Relaxed structures: R-3m KLaO2(10-14) on F-43m ZnS(110)

3 cells of KLaO2(10-14) on 4 of ZnS(110), with [20-2-1] along [1-10]; the film is strained by +1.2% and −3.3% in the plane and +0.9% along its normal. The learned potential PET-MAD placed the film on the substrate, for up to three pairs of terminations. DFT then relaxed up to 6 Å on each side of the interface, with the rest of the substrate held and the rest of the film rigid, and the same atoms of each slab alone.

The interface (21 K, 21 La, 42 O, 40 S and 40 Zn atoms), relaxed in r2SCAN+rVV10:
164
Lattice="7.595 0 0 0 10.7409 0 0 0 50.4" pbc="T T F"
S 3.796 4.121 7.164
S 7.593 4.121 7.164
S 3.796 9.491 7.164
S 7.593 9.491 7.164
Zn 1.896 3.067 7.729
Zn 5.693 3.067 7.729
Zn 1.896 8.438 7.729
Zn 5.693 8.438 7.729
Zn 0.002 5.366 9.104
Zn 3.799 5.366 9.104
Zn 0.002 10.737 9.104
Zn 3.799 10.737 9.104
S 1.9 1.343 9.205
S 5.697 1.343 9.205
S 1.9 6.714 9.205
S 5.697 6.714 9.205
Zn 1.9 2.696 11.112
Zn 5.697 2.696 11.112
S 0.001 4.047 11.062
S 3.799 4.047 11.062
Zn 1.9 8.066 11.112
Zn 5.697 8.066 11.112
S 0.001 9.418 11.062
S 3.799 9.418 11.062
Zn 0 0 12.982
Zn 3.798 0 12.982
S 1.899 1.343 12.982
S 5.696 1.343 12.982
Zn 0 5.37 12.982
Zn 3.798 5.37 12.982
S 1.899 6.713 12.982
S 5.696 6.713 12.982
Zn 1.899 2.685 14.881
Zn 5.696 2.685 14.881
S 0 4.028 14.881
S 3.798 4.028 14.881
Zn 1.899 8.056 14.881
Zn 5.696 8.056 14.881
S 0 9.398 14.881
S 3.798 9.398 14.881
Zn 0 0 16.78
Zn 3.798 0 16.78
S 1.899 1.343 16.78
S 5.696 1.343 16.78
Zn 0 5.37 16.78
Zn 3.798 5.37 16.78
S 1.899 6.713 16.78
S 5.696 6.713 16.78
Zn 1.899 2.685 18.678
Zn 5.696 2.685 18.678
S 0 4.028 18.678
S 3.798 4.028 18.678
Zn 1.899 8.056 18.678
Zn 5.696 8.056 18.678
S 0 9.398 18.678
S 3.798 9.398 18.678
Zn 7.591 0.063 20.523
S 1.903 6.668 20.537
S 5.694 6.675 20.548
Zn 3.801 0.017 20.584
S 1.917 1.378 20.589
S 5.678 1.381 20.591
Zn 7.591 5.333 20.572
Zn 3.802 5.307 20.666
Zn 1.937 8.118 22.339
Zn 5.663 8.076 22.392
S 7.591 9.4 22.366
Zn 2.017 2.683 22.54
S 7.582 3.898 22.456
S 3.808 9.424 22.489
Zn 5.567 2.633 22.576
S 3.806 4.131 22.712
Zn 7.576 5.699 23.774
Zn 7.59 0.343 23.889
S 1.826 6.844 24.234
S 5.772 6.852 24.325
S 1.959 1.302 24.395
S 5.633 1.27 24.445
Zn 3.818 10.433 24.62
Zn 3.808 5.759 24.684
O 3.594 9.573 26.345
O 3.664 5.674 26.636
K 5.831 3.808 26.72
La 2.051 3.951 27.145
La 2.056 7.636 27.094
K 5.914 7.694 27.136
La 2.079 0.513 27.273
K 5.848 0.477 27.313
O 3.586 2.263 27.428
O 0.54 5.872 27.444
O 0.432 2.228 27.536
O 0.511 9.371 27.488
O 2.019 7.621 29.493
O 1.897 4.068 29.554
O 1.92 0.417 29.682
La 0.278 5.825 29.812
K 4.117 5.758 29.759
La 0.264 2.257 29.889
K 4.052 2.295 29.942
La 0.303 9.384 29.881
K 4.083 9.41 29.975
O 6.258 0.418 30.093
O 6.27 4.055 30.111
O 6.225 7.622 30.059
O 0.075 2.239 32.343
O 0.075 5.819 32.343
O 0.075 9.4 32.343
K 2.245 0.455 32.543
La 6.045 0.452 32.542
K 2.245 4.035 32.543
La 6.045 4.032 32.542
K 2.245 7.615 32.543
La 6.045 7.612 32.542
O 4.415 2.244 32.741
O 4.415 5.825 32.741
O 4.415 9.405 32.741
O 5.82 0.449 35.002
O 5.82 4.029 35.002
O 5.82 7.61 35.002
K 0.395 2.245 35.203
La 4.195 2.242 35.202
K 0.395 5.825 35.203
La 4.195 5.822 35.202
K 0.395 9.405 35.203
La 4.195 9.402 35.202
O 2.565 0.454 35.4
O 2.565 4.035 35.4
O 2.565 7.615 35.4
O 3.97 2.239 37.661
O 3.97 5.819 37.661
O 3.97 9.4 37.661
La 2.345 0.452 37.861
K 6.14 0.455 37.862
La 2.345 4.032 37.861
K 6.14 4.035 37.862
La 2.345 7.612 37.861
K 6.14 7.615 37.862
O 0.715 2.244 38.059
O 0.715 5.825 38.059
O 0.715 9.405 38.059
O 2.144 0.453 40.3
O 2.144 4.033 40.3
O 2.144 7.613 40.3
La 0.538 2.242 40.546
K 4.298 2.245 40.489
La 0.538 5.822 40.546
K 4.298 5.825 40.489
La 0.538 9.403 40.546
K 4.298 9.405 40.489
O 6.478 0.454 40.75
O 6.478 4.035 40.75
O 6.478 7.615 40.75
O 0.291 2.24 42.916
O 0.291 5.82 42.916
O 0.291 9.4 42.916
La 6.2 0.454 43.109
La 6.2 4.034 43.109
La 6.2 7.614 43.109
O 4.702 2.238 43.172
O 4.702 5.818 43.172
O 4.702 9.399 43.172
K 2.516 0.455 43.274
K 2.516 4.035 43.274
K 2.516 7.616 43.274

The strained slab of R-3m KLaO2(10-14) alone (21 K, 21 La and 42 O atoms), relaxed in r2SCAN+rVV10:
84
Lattice="7.595 0 0 0 10.7409 0 0 0 30.24" pbc="T T F"
K 5.908 0.442 7.087
O 3.719 2.231 7.146
K 5.908 4.022 7.087
O 3.719 5.811 7.146
K 5.908 7.603 7.087
O 3.719 9.391 7.146
La 2.211 0.44 7.218
La 2.211 4.02 7.218
La 2.21 7.601 7.217
O 0.539 2.23 7.382
O 0.538 5.81 7.382
O 0.538 9.39 7.382
O 1.946 0.44 9.557
O 1.946 4.02 9.557
O 1.946 7.6 9.557
La 0.283 2.229 9.78
K 4.106 2.23 9.838
La 0.283 5.81 9.78
K 4.107 5.81 9.837
La 0.283 9.39 9.78
K 4.106 9.39 9.838
O 6.274 0.439 10.001
O 6.274 4.019 10.001
O 6.274 7.6 10.001
O 0.095 2.226 12.264
O 0.095 5.806 12.264
O 0.095 9.386 12.264
K 2.265 0.441 12.465
La 6.065 0.438 12.464
K 2.265 4.021 12.465
La 6.065 4.018 12.464
K 2.265 7.602 12.465
La 6.065 7.599 12.464
O 4.435 2.231 12.663
O 4.435 5.811 12.663
O 4.435 9.392 12.663
O 5.84 0.435 14.924
O 5.84 4.016 14.924
O 5.84 7.596 14.924
K 0.415 2.231 15.125
La 4.215 2.228 15.124
K 0.415 5.812 15.125
La 4.215 5.809 15.124
K 0.415 9.392 15.125
La 4.215 9.389 15.124
O 2.585 0.441 15.322
O 2.585 4.021 15.322
O 2.585 7.601 15.322
O 3.99 2.226 17.583
O 3.99 5.806 17.583
O 3.99 9.386 17.583
La 2.365 0.438 17.783
K 6.16 0.441 17.784
La 2.365 4.018 17.783
K 6.16 4.021 17.784
La 2.365 7.599 17.783
K 6.16 7.602 17.784
O 0.735 2.231 17.981
O 0.735 5.811 17.981
O 0.735 9.392 17.981
O 2.164 0.439 20.222
O 2.164 4.019 20.222
O 2.164 7.6 20.222
K 4.318 2.231 20.411
K 4.318 5.812 20.411
K 4.318 9.392 20.411
La 0.558 2.229 20.468
La 0.558 5.809 20.468
La 0.558 9.389 20.468
O 6.498 0.441 20.672
O 6.498 4.021 20.672
O 6.498 7.602 20.672
O 0.311 2.226 22.838
O 0.311 5.807 22.838
O 0.311 9.387 22.838
La 6.22 0.44 23.03
La 6.22 4.021 23.03
La 6.22 7.601 23.03
O 4.722 2.224 23.094
O 4.722 5.805 23.094
O 4.722 9.385 23.094
K 2.536 0.442 23.196
K 2.536 4.022 23.196
K 2.536 7.602 23.196
